Relaxed surfaces of Ba4Zr4Al14Te (P2/m)

Miller indices refer to the conventional cell with roughly a = 9.1 Å, b = 5.2 Å, c = 13.4 Å, beta = 89.9°. A slab's termination, or an adsorbate's site, needn't be the most stable one. Unless it was free, the lattice is the bulk crystal's, which may come from another functional.

A (001) slab (28 Al, 8 Ba, 2 Te and 8 Zr atoms), relaxed in r2SCAN:
46
Lattice="9.105 0 0 0 10.5075 0 0 0 29.1386" pbc="T T F"
Te 9.093 0 8.118
Ba 1.404 2.434 9.945
Ba 1.404 8.073 9.945
Ba 6.282 0 9.954
Ba 6.082 5.254 10.069
Al 3.786 1.279 12.436
Al 6.104 2.624 12.43
Al 8.331 3.908 12.383
Al 3.776 3.959 12.411
Al 1.546 5.254 12.39
Al 3.776 6.548 12.411
Al 8.331 6.599 12.383
Al 6.104 7.883 12.43
Al 3.786 9.229 12.436
Al 1.55 0 12.54
Al 8.331 1.334 12.551
Al 8.331 9.174 12.551
Zr 6.067 5.254 13.943
Zr 6.067 0 13.991
Zr 1.524 2.631 13.954
Zr 1.524 7.876 13.954
Al 9.094 5.254 14.486
Al 4.553 2.627 14.569
Al 4.553 7.881 14.569
Al 0.011 0 14.652
Zr 3.038 5.254 15.148
Zr 3.038 0 15.196
Zr 7.581 2.622 15.184
Zr 7.581 7.885 15.184
Al 0.774 3.92 16.588
Al 7.555 5.254 16.598
Al 0.774 6.588 16.588
Al 7.559 0 16.748
Al 5.329 1.295 16.727
Al 3.001 2.629 16.708
Al 5.319 3.975 16.702
Al 5.319 6.532 16.702
Al 3.001 7.878 16.708
Al 5.329 9.213 16.727
Al 0.774 1.345 16.756
Al 0.774 9.162 16.756
Ba 3.023 0 19.07
Ba 7.701 2.819 19.193
Ba 2.823 5.254 19.185
Ba 7.701 7.688 19.193
Te 0.012 5.254 21.021

A (111) slab (42 Al, 12 Ba, 3 Te and 12 Zr atoms), relaxed in r2SCAN with the first 33 atoms held:
69
Lattice="10.5121 0 0 2.6695 14.0854 0 0 0 28.7279" pbc="T T F"
Al 0 0 12.209
Al 5.256 0 12.209
Al 1.343 2.232 12.151
Al 9.174 2.245 12.156
Al 3.915 2.277 12.165
Al 6.596 2.279 12.164
Al 4.007 11.841 12.263
Al 6.585 11.806 12.254
Al 9.267 11.809 12.254
Al 11.839 11.854 12.268
Ba 2.577 8.678 13.521
Ba 8.024 8.688 13.641
Zr 2.636 0.084 13.844
Zr 7.881 0.09 13.839
Al 10.515 1.486 14.349
Al 5.256 1.533 14.364
Te 10.534 6.312 14.364
Al 5.3 11.091 14.364
Al 10.553 11.138 14.379
Zr 2.675 12.533 14.889
Zr 7.92 12.54 14.884
Ba 2.532 3.935 15.087
Ba 7.979 3.946 15.207
Al 1.289 0.815 16.474
Al 3.971 0.817 16.474
Al 6.549 0.783 16.465
Al 9.229 0.77 16.46
Al 5.3 12.623 16.519
Al 10.556 12.623 16.519
Al 3.959 10.344 16.564
Al 6.641 10.347 16.563
Al 9.213 10.392 16.577
Al 11.894 10.379 16.572
Al 9.207 13.574 7.898
Al 11.904 13.627 7.878
Al 6.59 13.525 7.995
Al 4.006 13.587 7.993
Al 7.846 1.727 8.107
Ba 10.74 10.405 9.132
Ba 5.079 10.317 9.239
Zr 5.325 1.553 9.669
Zr 10.42 1.606 9.652
Al 2.614 2.677 9.732
Al 7.934 12.576 9.99
Al 2.655 12.682 9.995
Al 7.893 3.248 10.095
Te 2.596 7.861 10.071
Ba 4.924 5.268 10.477
Zr 5.308 13.954 10.65
Zr 10.546 14.022 10.665
Ba 10.772 5.337 10.897
Ba 10.452 7.246 17.83
Zr 2.68 12.734 18.101
Zr 7.926 12.707 18.079
Ba 5.385 7.295 18.175
Te 7.92 4.835 18.617
Al 2.641 0.054 18.725
Al 7.936 9.576 18.702
Al 10.553 14.034 18.723
Al 2.672 9.795 18.915
Zr 10.484 11.039 19.082
Zr 5.364 11.081 19.083
Ba 5.467 2.303 19.503
Ba 10.328 2.336 19.495
Al 7.901 10.976 20.742
Al 3.971 13.242 20.737
Al 6.578 13.2 20.831
Al 11.898 13.183 20.752
Al 9.288 13.154 20.859

A (11-1) slab (42 Al, 12 Ba, 3 Te and 12 Zr atoms), relaxed in r2SCAN with the first 29 atoms held:
69
Lattice="10.5121 0 0 -2.582 14.1017 0 0 0 28.9676" pbc="T T F"
Ba -0.094 6.35 12.204
Al 2.63 1.477 12.332
Al 7.886 1.477 12.332
Ba 5.353 6.432 12.293
Ba 7.837 10.623 12.37
Ba 2.773 10.705 12.459
Al 2.63 4.007 13.1
Al 7.889 3.96 13.117
Zr 0.01 2.542 13.574
Zr 5.255 2.544 13.567
Al 3.962 13.848 13.742
Al 6.642 13.834 13.746
Al -1.292 13.802 13.76
Al 1.39 13.803 13.759
Te 5.282 9.266 14.484
Al 1.345 4.729 15.208
Al 3.923 4.697 15.222
Al 6.603 4.684 15.226
Al 9.175 4.728 15.209
Zr 2.625 1.888 15.393
Zr 7.892 1.885 15.401
Al 0.005 0.423 15.867
Al 5.258 0.47 15.85
Ba 7.792 7.826 16.509
Al 0.005 2.953 16.636
Al 5.261 2.953 16.636
Ba 2.728 7.908 16.597
Ba 5.212 12.1 16.675
Ba 0.147 12.182 16.763
Ba 2.475 4.314 7.816
Al 5.228 0.205 8.056
Ba 7.942 4.995 8.328
Al -0.024 2.049 8.653
Al 5.293 2.646 8.673
Zr 7.784 1.124 9.333
Al 1.328 12.44 9.296
Al 4.023 12.456 9.277
Al 6.634 12.562 9.325
Zr 2.707 1.088 9.371
Al -1.289 12.515 9.359
Te 7.893 7.692 10.389
Al 1.27 3.163 10.834
Al 9.254 3.115 10.864
Al 6.536 3.202 10.939
Al 3.954 3.261 10.881
Zr 0.009 0.376 11.169
Zr 5.252 0.465 11.153
Al 0.055 13.026 11.515
Al 5.293 13.066 11.488
Al 0.013 5.508 17.447
Al 5.247 5.458 17.484
Zr 2.632 3.984 17.818
Zr 7.889 4.048 17.814
Al 3.909 1.244 18.032
Al 1.33 1.186 18.083
Al 9.16 1.249 18.129
Al 6.624 1.308 18.1
Te 2.684 10.84 18.584
Zr 0.075 3.348 19.603
Zr 5.168 3.303 19.628
Al 6.593 6.038 19.603
Al 9.183 6.076 19.565
Al 3.979 6.045 19.722
Al 1.28 6.061 19.69
Al 2.665 1.78 20.295
Al 7.867 2.316 20.313
Ba 2.737 13.533 20.647
Al 2.599 4.212 20.941
Ba 10.381 0.073 21.125

A (21-3) slab (56 Al, 16 Ba, 4 Te and 16 Zr atoms), relaxed in r2SCAN with the first 43 atoms held:
92
Lattice="13.9036 0 0 2.0252 16.8892 0 0 0 28.3712" pbc="T T F"
Al 12.449 6.789 11.943
Al 5.459 6.773 12.004
Zr 8.945 3.39 12.055
Al 5.963 4.221 12.131
Zr 2.981 5.052 12.208
Al 6.467 1.668 12.259
Al 13.38 1.653 12.319
Ba 12.988 10.445 12.484
Al 0.981 7.28 12.634
Al 2.01 2.192 13.011
Ba 6.074 16.082 13.24
Al 3.514 7.807 13.334
Al 10.422 7.866 13.33
Zr 13.903 4.443 13.403
Al 10.929 5.276 13.49
Te 11.942 13.721 13.49
Al 4.441 2.745 13.646
Al 11.436 2.686 13.65
Zr 7.956 6.109 13.577
Ba 3.906 11.359 13.74
Al 5.945 8.36 13.969
Al 6.974 3.272 14.347
Ba 8.87 0.107 14.496
Al 1.488 8.884 14.721
Al 8.479 8.9 14.661
Zr 4.974 5.5 14.772
Al 1.992 6.331 14.849
Zr 12.914 7.162 14.925
Al 2.496 3.779 14.977
Al 9.409 3.763 15.037
Ba 9.018 12.555 15.201
Al 10.914 9.391 15.351
Al 11.943 4.302 15.728
Ba 13.982 1.303 15.957
Al 6.452 9.977 16.048
Zr 9.932 6.554 16.12
Al 13.447 9.917 16.052
Al 6.959 7.386 16.207
Te 7.971 15.831 16.207
Zr 3.985 8.219 16.294
Al 7.465 4.796 16.367
Al 14.374 4.855 16.363
Ba 13.839 13.47 16.458
Al 11.566 3.601 7.896
Ba 11.901 6.993 8.417
Al 13.944 4.114 8.503
Al 9.475 4.604 9.189
Al 2.485 4.731 9.178
Al 10.033 2.116 9.348
Zr 12.856 1.355 9.476
Zr 7.003 2.917 9.634
Al 12.618 16.398 9.614
Al 4.922 4.943 9.816
Ba 2.925 8.349 9.916
Al 5.858 0.119 10.28
Al 7.45 5.677 10.476
Al 14.394 5.72 10.634
Ba 10.095 14.173 10.576
Al 8.398 0.63 10.781
Zr 3.995 2.301 10.831
Al 1.012 3.141 10.777
Al 1.495 0.475 10.948
Zr 11.963 4.001 10.934
Te 1.958 11.543 10.926
Al 9.905 6.213 11.218
Ba 7.948 9.213 11.159
Al 10.912 1.195 11.627
Ba 14.91 14.837 11.684
Al 2.012 10.427 16.687
Al 3.037 5.426 17.079
Ba 4.879 2.163 17.168
Zr 0.956 7.586 17.425
Zr 8.924 9.309 17.491
Al 4.546 11.079 17.542
Al 11.443 11.094 17.457
Al 11.903 8.452 17.601
Al 12.42 5.874 17.719
Al 5.478 5.92 17.879
Ba 5.172 14.603 18.025
Al 7.088 11.41 18.123
Al 8.003 6.692 18.532
Ba 9.881 3.597 18.562
Al 2.324 12.182 18.624
Zr 5.918 8.7 18.69
Te 2.055 1 18.753
Zr 14.003 10.251 18.869
Al 2.921 9.521 18.958
Al 3.448 6.998 19.141
Al 10.417 6.932 19.202
Ba 1.176 4.285 19.785
Al 12.896 7.412 19.859
Al 1.369 8.026 20.402

A (011) slab (42 Al, 12 Ba, 3 Te and 12 Zr atoms), relaxed in r2SCAN with the first 36 atoms held:
69
Lattice="9.105 0 0 0.0505 14.336 0 0 0 31.9674" pbc="T T F"
Te 0.025 6.205 12.326
Al 4.603 13.373 12.326
Zr 7.634 13.94 12.55
Al 3.829 10.887 12.788
Al 8.379 10.953 12.756
Al 3.004 1.03 13.111
Ba 6.233 8.083 13.066
Ba 7.696 3.41 14.048
Al 1.595 10.449 13.998
Al 0.777 0.514 14.291
Al 5.326 0.54 14.359
Zr 6.112 11.848 14.549
Al 0.051 12.411 14.77
Zr 3.094 12.973 14.992
Al 3.829 9.945 15.181
Al 8.379 9.971 15.25
Al 7.561 0.036 15.543
Ba 1.459 7.075 15.492
Al 6.152 9.455 16.43
Ba 2.923 2.402 16.475
Al 0.827 13.868 16.785
Al 5.377 13.934 16.752
Zr 1.573 10.881 16.991
Te 0.025 4.28 17.214
Al 4.603 11.448 17.214
Zr 7.634 12.015 17.438
Al 8.379 9.028 17.644
Al 3.829 8.962 17.676
Ba 6.233 6.158 17.954
Al 3.055 13.441 17.999
Ba 7.696 1.485 18.937
Al 1.595 8.524 18.886
Al 0.827 12.925 19.179
Al 5.377 12.951 19.248
Zr 6.112 9.923 19.437
Al 0.051 10.485 19.659
Al 3.972 13.069 7.972
Ba 6.164 10.507 8.088
Al 1.645 12.433 9.001
Al 5.128 2.322 9.421
Al 9.091 0.007 9.821
Zr 6.081 13.787 9.771
Zr 3.044 0.502 10.195
Al 3.818 11.871 10.287
Al 8.435 11.907 10.281
Al 7.489 1.969 10.519
Ba 1.452 9.073 10.757
Ba 2.799 4.217 11.483
Al 6.165 11.404 11.523
Al 0.721 1.439 11.819
Al 5.326 1.532 11.87
Zr 1.566 12.795 12.133
Zr 3.087 11.057 19.838
Al 3.854 7.962 20.141
Al 8.356 8.061 20.148
Al 7.587 12.427 20.433
Ba 1.264 5.168 20.512
Ba 2.93 0.345 21.44
Al 6.193 7.53 21.445
Al 0.85 11.913 21.658
Al 5.33 11.959 21.724
Zr 1.55 9.008 21.798
Te 0.148 2.233 21.935
Al 4.587 9.506 22.074
Zr 7.64 10.115 22.238
Al 8.515 7.308 22.618
Al 3.005 11.38 22.983
Ba 7.939 13.905 23.591
Al 0.657 10.889 24.013

A (111) slab (42 Al, 12 Ba, 3 Te and 12 Zr atoms), relaxed in r2SCAN with the first 33 atoms held:
69
Lattice="10.5121 0 0 2.6695 14.0854 0 0 0 28.6831" pbc="T T F"
Al 1.343 2.232 12.106
Al 9.174 2.245 12.111
Al 3.915 2.277 12.12
Al 6.596 2.279 12.12
Al 0 0 12.165
Al 5.256 0 12.165
Al 4.007 11.841 12.218
Al 6.585 11.806 12.209
Al 9.267 11.809 12.209
Al 11.839 11.854 12.223
Ba 2.577 8.678 13.476
Ba 8.024 8.688 13.596
Zr 2.636 0.084 13.799
Zr 7.881 0.09 13.795
Al 5.256 1.533 14.319
Al 10.515 1.486 14.304
Te 10.534 6.312 14.319
Al 5.3 11.091 14.319
Al 10.553 11.138 14.334
Zr 2.675 12.533 14.844
Zr 7.92 12.54 14.839
Ba 2.532 3.935 15.042
Ba 7.979 3.946 15.162
Al 1.289 0.815 16.429
Al 3.971 0.817 16.429
Al 6.549 0.783 16.42
Al 9.229 0.77 16.415
Al 3.959 10.344 16.519
Al 6.641 10.347 16.519
Al 9.213 10.392 16.533
Al 11.894 10.379 16.527
Al 5.3 12.623 16.474
Al 10.556 12.623 16.474
Al 6.608 13.516 7.938
Al 9.242 13.492 7.939
Al 11.862 13.542 7.924
Al 3.99 13.575 7.931
Ba 10.739 10.317 9.15
Ba 5.083 10.298 9.186
Zr 5.275 1.522 9.666
Zr 10.492 1.563 9.663
Al 2.625 2.709 9.722
Al 7.883 2.884 9.819
Al 7.925 12.55 9.959
Al 2.664 12.657 9.968
Te 2.62 7.802 10.051
Ba 5.035 5.246 10.474
Zr 5.304 13.971 10.591
Zr 10.546 13.997 10.587
Ba 10.702 5.31 10.823
Ba 10.385 7.209 17.742
Zr 2.678 12.703 18.015
Zr 7.923 12.719 18.022
Ba 5.502 7.236 18.055
Te 7.95 4.783 18.587
Al 2.661 9.377 18.604
Al 2.629 0.059 18.681
Al 7.942 9.583 18.67
Al 10.563 14.039 18.68
Zr 5.311 11.099 19.082
Zr 10.554 11.053 19.096
Ba 5.467 2.33 19.431
Ba 10.327 2.277 19.506
Al 2.705 10.945 20.548
Al 7.909 11.017 20.682
Al 3.992 13.207 20.754
Al 9.263 13.22 20.779
Al 11.864 13.155 20.782
Al 6.605 13.256 20.757

A (111) slab (42 Al, 12 Ba, 3 Te and 12 Zr atoms), relaxed in r2SCAN with the first 23 atoms held:
69
Lattice="10.5121 0 0 2.6695 14.0854 0 0 0 27.4751" pbc="T T F"
Ba 5.202 10.14 12.209
Ba 10.65 10.15 12.33
Zr 5.262 1.545 12.532
Zr 10.507 1.552 12.528
Al 2.629 2.948 13.038
Al 7.882 2.995 13.053
Te 2.648 7.774 13.052
Al 2.666 12.6 13.067
Al 7.926 12.553 13.052
Zr 5.301 13.995 13.577
Zr 10.546 14.002 13.573
Ba 5.157 5.397 13.775
Ba 10.605 5.408 13.896
Al 1.343 2.232 15.148
Al 0 0 15.207
Al 5.256 0 15.207
Al 9.174 2.245 15.154
Al 3.915 2.277 15.162
Al 6.596 2.279 15.162
Al 4.007 11.841 15.261
Al 6.585 11.806 15.252
Al 9.267 11.809 15.252
Al 11.839 11.854 15.266
Ba 2.842 11.741 8.075
Ba 7.719 11.661 8.155
Zr 2.613 3.021 8.369
Zr 7.892 2.96 8.369
Al 5.259 4.149 8.402
Al 10.502 4.288 8.476
Al 2.622 0.144 8.559
Al 7.881 0.066 8.582
Te 5.226 9.233 8.776
Ba 7.679 6.708 9.183
Zr 5.257 1.358 9.386
Zr 10.504 1.382 9.39
Ba 2.773 6.777 9.564
Al 1.275 3.719 10.79
Al 3.989 3.71 10.778
Al 6.53 3.736 10.781
Al 9.218 3.747 10.79
Al 2.627 1.479 10.87
Al 7.88 1.463 10.893
Al 3.962 13.333 10.925
Al 6.623 13.328 10.935
Al 9.214 13.283 10.911
Al 11.891 13.284 10.904
Ba 2.522 8.693 16.528
Ba 8.105 8.684 16.745
Zr 2.633 0.1 16.797
Zr 7.879 0.111 16.795
Te 10.58 6.234 17.23
Al 10.518 1.465 17.386
Al 5.255 1.554 17.393
Al 5.304 11.07 17.363
Al 10.55 11.171 17.406
Zr 2.671 12.533 17.949
Zr 7.926 12.556 17.95
Ba 8.062 3.905 18.119
Ba 2.472 3.857 18.196
Al 5.3 12.618 19.43
Al 1.306 0.773 19.537
Al 3.951 0.794 19.523
Al 9.211 0.831 19.531
Al 6.562 0.852 19.519
Al 10.552 12.689 19.477
Al 3.983 10.299 19.558
Al 6.616 10.326 19.59
Al 9.249 10.388 19.636
Al 11.858 10.355 19.595

A (11-1) slab (42 Al, 12 Ba, 3 Te and 12 Zr atoms), relaxed in r2SCAN with the first 23 atoms held:
69
Lattice="10.5121 0 0 -2.582 14.1017 0 0 0 27.9892" pbc="T T F"
Te 5.282 9.266 12.204
Al 1.345 4.729 12.928
Al 3.923 4.697 12.942
Al 6.603 4.684 12.946
Al 9.175 4.728 12.929
Zr 2.625 1.888 13.114
Zr 7.892 1.885 13.122
Al 0.005 0.423 13.588
Al 5.258 0.47 13.571
Ba 7.792 7.826 14.229
Ba 2.728 7.908 14.318
Al 0.005 2.953 14.356
Al 5.261 2.953 14.356
Ba 5.212 12.1 14.395
Ba 0.147 12.182 14.484
Al 5.264 5.437 15.142
Al 0.005 5.483 15.125
Zr 2.629 4.021 15.591
Zr 7.897 4.018 15.599
Al 1.346 1.178 15.783
Al 3.918 1.223 15.767
Al 6.598 1.209 15.771
Al 9.176 1.177 15.785
Te 7.929 7.953 8.382
Al 1.29 3.166 8.51
Al 3.98 3.227 8.526
Al 6.548 3.215 8.521
Al 9.234 3.163 8.502
Zr 5.248 0.434 8.948
Zr 0.021 0.407 8.959
Al 0.067 13.008 9.236
Al 5.297 13.081 9.165
Ba -0.122 6.333 9.798
Al 2.639 1.481 10.043
Al 7.89 1.483 10.017
Ba 5.438 6.46 9.958
Ba 7.841 10.697 10.142
Ba 2.817 10.831 10.217
Al 7.895 3.949 10.792
Al 2.632 3.988 10.774
Zr 5.263 2.564 11.249
Zr 0.005 2.56 11.253
Al 3.981 13.874 11.446
Al 6.631 13.863 11.446
Al -1.278 13.832 11.463
Al 1.385 13.831 11.463
Te 2.68 10.762 16.587
Al 1.312 6.099 17.281
Al 3.961 6.105 17.287
Al 9.219 6.149 17.255
Al 6.557 6.155 17.261
Zr 0.009 3.344 17.456
Zr 5.26 3.347 17.463
Al 2.629 1.869 17.944
Al 7.892 1.886 17.949
Ba 0.091 9.157 18.399
Ba 5.186 9.151 18.486
Ba 2.688 13.679 18.639
Al 2.635 4.372 18.73
Al 7.89 4.405 18.686
Ba 7.927 13.738 18.779
Al 7.891 6.983 19.496
Al 2.635 6.916 19.557
Zr -0.011 5.473 19.761
Zr 5.28 5.452 19.765
Al 1.277 2.639 20.205
Al 3.984 2.601 20.192
Al 6.539 2.661 20.198
Al 9.246 2.699 20.21

A (21-2) slab (56 Al, 16 Ba, 4 Te and 16 Zr atoms), relaxed in r2SCAN with the first 40 atoms held:
92
Lattice="13.9036 0 0 5.9957 15.0265 0 0 0 29.3187" pbc="T T F"
Al 13.38 0.609 12.257
Zr 8.945 2.365 12.311
Ba 7.877 8.314 12.355
Al 5.963 3.169 12.536
Te 15.912 10.682 12.536
Ba 10.044 13.049 12.717
Zr 2.981 3.972 12.761
Al 12.449 5.728 12.815
Al 5.459 5.702 12.872
Al 2.01 1.014 13.034
Al 14.884 6.087 13.583
Al 4.441 1.443 13.758
Al 11.436 1.384 13.752
Zr 13.903 3.157 13.827
Ba 12.988 9.226 14.008
Al 10.929 3.961 14.063
Ba 14.866 13.721 14.118
Zr 7.956 4.764 14.299
Al 3.514 6.478 14.368
Al 10.422 6.537 14.374
Al 6.974 1.834 14.543
Al 5.945 6.907 15.092
Al 2.496 2.219 15.254
Al 9.409 2.193 15.311
Zr 4.974 3.949 15.365
Ba 17.81 9.898 15.409
Al 1.992 4.753 15.59
Te 11.942 12.266 15.59
Zr 12.914 5.556 15.816
Ba 6.074 14.634 15.771
Al 8.479 7.313 15.87
Al 15.392 7.286 15.926
Al 11.943 2.598 16.088
Al 10.914 7.671 16.637
Al 7.465 2.968 16.806
Al 14.374 3.027 16.812
Zr 9.932 4.742 16.881
Al 6.959 5.545 17.117
Ba 9.018 10.811 17.062
Ba 4.9 0.279 17.172
Ba 6.665 6.072 8.11
Al 11.522 3.4 8.248
Al 4.661 3.078 8.322
Al 13.868 3.729 8.986
Al 16.571 14.061 9.178
Zr 12.837 0.87 9.396
Al 10.019 1.669 9.435
Ba 11.919 6.672 9.413
Al 2.52 3.956 9.536
Te 5.881 9.036 9.645
Al 9.427 4.181 9.672
Zr 6.95 2.411 9.814
Ba 14.039 11.703 9.768
Al 11.834 14.514 9.944
Al 4.886 4.431 10.528
Al 14.386 14.943 10.52
Al 7.481 14.732 10.687
Zr 3.991 1.548 10.862
Al 0.993 2.342 11.011
Ba 3.044 7.616 10.966
Ba 4.948 12.139 10.952
Zr 11.941 3.191 11.316
Al 7.485 4.873 11.303
Al 14.425 4.914 11.301
Al 10.908 0.307 11.472
Al 9.922 5.285 12.02
Al 6.489 0.605 12.182
Zr 3.993 6.323 17.334
Al 6.432 8.122 17.434
Al 13.438 7.994 17.45
Al 3.036 3.44 17.608
Al 15.9 8.478 18.238
Al 12.413 3.731 18.343
Zr 14.857 5.504 18.338
Ba 13.818 11.309 18.308
Te 8.066 13.915 18.442
Al 5.479 3.776 18.491
Ba 9.876 1.278 18.734
Al 11.858 6.288 18.673
Zr 8.897 7.214 18.734
Al 4.5 8.879 19.026
Al 11.448 8.916 19.059
Al 7.984 4.438 19.281
Zr 5.86 6.382 19.804
Al 7.011 9.079 19.752
Al 3.438 4.596 19.905
Al 10.401 4.475 19.972
Ba 1.167 1.825 20.102
Al 2.903 7.109 20.237
Zr 13.909 7.68 20.236
Al 12.874 4.913 20.734
Al 15.28 5.316 21.348

A (212) slab (56 Al, 16 Ba, 4 Te and 16 Zr atoms), relaxed in r2SCAN with the first 43 atoms held:
92
Lattice="13.9036 0 0 -5.9295 14.9915 0 0 0 29.4797" pbc="T T F"
Ba 2.089 10.291 12.182
Al 3.466 2.765 12.407
Al 10.457 2.826 12.396
Zr -2.948 14.709 12.424
Zr 5.963 1.058 12.47
Al -0.456 12.967 12.46
Al 6.453 12.995 12.512
Ba 1.063 5.453 12.877
Al 12.892 2.409 13.133
Al 0 0 13.209
Te 3.987 7.496 13.209
Al -4.918 12.583 13.285
Ba 6.911 9.539 13.542
Al 1.522 1.996 13.907
Zr 2.011 13.933 13.948
Zr 10.922 0.282 13.995
Al 8.43 2.025 13.959
Al -2.483 12.165 14.022
Al 4.508 12.226 14.011
Ba 5.885 4.7 14.236
Al 3.953 1.655 14.676
Al -0.963 14.206 14.74
Al 0.051 11.766 14.803
Ba -1.881 8.721 15.243
Al 13.399 1.195 15.468
Al 6.487 1.256 15.457
Al -4.427 11.396 15.521
Zr 6.986 13.139 15.485
Zr -3.937 14.479 15.531
Al 2.482 11.425 15.573
Ba 10.996 3.882 15.938
Al 8.922 0.838 16.194
Te 0.017 5.925 16.27
Al 5.015 11.012 16.347
Al 4.004 13.421 16.27
Ba 2.941 7.968 16.603
Al 11.455 0.426 16.968
Al 4.46 0.454 17.02
Zr -1.96 12.363 17.009
Al 7.45 10.595 17.084
Al 0.537 10.656 17.072
Zr 1.022 13.703 17.056
Ba 1.914 3.13 17.298
Al 11.495 0.568 8.055
Al 0.077 0.202 8.663
Al -0.992 2.59 8.735
Ba 6.256 12.089 9.049
Al 7.594 4.204 9.197
Al 3.519 14.711 9.327
Al -3.481 14.519 9.383
Zr 6.967 1.303 9.501
Zr 9.971 2.588 9.553
Ba 5.239 6.833 9.925
Al 3.935 1.557 10.133
Al 2.914 4.127 10.166
Te 7.872 9.109 10.164
Al -1 14.18 10.163
Ba -3.149 11.174 10.591
Al 5.494 3.561 10.653
Zr 1.02 1.909 10.908
Al 12.404 3.718 10.912
Ba 9.811 6.25 10.924
Al 1.467 13.749 10.855
Al -5.417 13.866 10.923
Zr 11.898 0.496 10.998
Al 7.897 3.22 11.592
Al 8.934 0.771 11.693
Al 4.02 13.296 11.669
Al -0.017 0.107 17.829
Al -4.927 12.644 17.784
Al -3.869 10.188 17.855
Zr 2.942 11.571 18.479
Zr 5.987 12.97 18.486
Al 3.467 14.562 18.536
Ba 7.973 7.225 18.566
Al -3.406 14.651 18.633
Al -1.464 9.847 18.782
Ba 7.128 2.255 18.89
Al 5.473 10.062 18.91
Te 10.006 4.344 19.298
Al 1.116 9.303 19.287
Al 0.062 11.86 19.337
Al -0.936 14.232 19.321
Ba -1.212 6.567 19.531
Zr 8.088 10.758 19.908
Zr -2.982 12.11 19.969
Al 1.554 13.852 20.104
Al -3.514 9.149 20.233
Al 8.365 13.58 20.172
Ba 11.683 1.383 20.369
Al 3.972 13.315 20.75
Al 6.191 12.186 21.323

A (10-1) slab (28 Al, 8 Ba, 2 Te and 8 Zr atoms), relaxed in r2SCAN with the first 25 atoms held:
46
Lattice="5.2538 0 0 0 16.1785 0 0 0 31.9032" pbc="T T F"
Ba 2.627 7.948 12.131
Te 0 5.513 12.198
Al 2.627 13.602 12.198
Al 1.286 15.807 12.773
Al 3.968 15.807 12.773
Al 0 10.162 13.485
Zr 0 13.246 13.784
Zr 2.627 11.385 14.352
Al 2.627 14.492 14.687
Al 1.34 8.86 15.407
Al 3.914 8.86 15.407
Ba 0 5.537 15.729
Al 0 11.026 15.952
Ba 0 0.336 16.174
Al 1.34 13.192 16.496
Al 3.914 13.192 16.496
Al 2.627 7.56 17.216
Zr 2.627 10.667 17.551
Zr 0 8.805 18.119
Al 0 11.89 18.418
Al 1.286 6.244 19.13
Al 3.968 6.244 19.13
Te 0 0.36 19.705
Al 2.627 8.45 19.705
Ba 2.627 14.103 19.772
Al 1.326 14.315 7.896
Al 3.928 14.315 7.896
Ba 0 11.077 8.227
Al 0 0.241 8.605
Al 2.627 12.823 9.634
Zr 2.627 15.833 10.112
Zr 0 13.961 10.683
Al 0 0.959 10.955
Al 1.291 11.393 11.581
Al 3.963 11.393 11.581
Ba 2.627 3.15 12.111
Ba 2.627 2.794 19.875
Al 1.287 10.663 20.332
Al 3.966 10.663 20.332
Zr 0 8.09 21.232
Al 0 5.105 21.276
Zr 2.627 6.246 21.666
Al 2.627 9.231 22.257
Ba 0 10.934 23.707
Al 1.311 7.695 23.91
Al 3.943 7.695 23.91
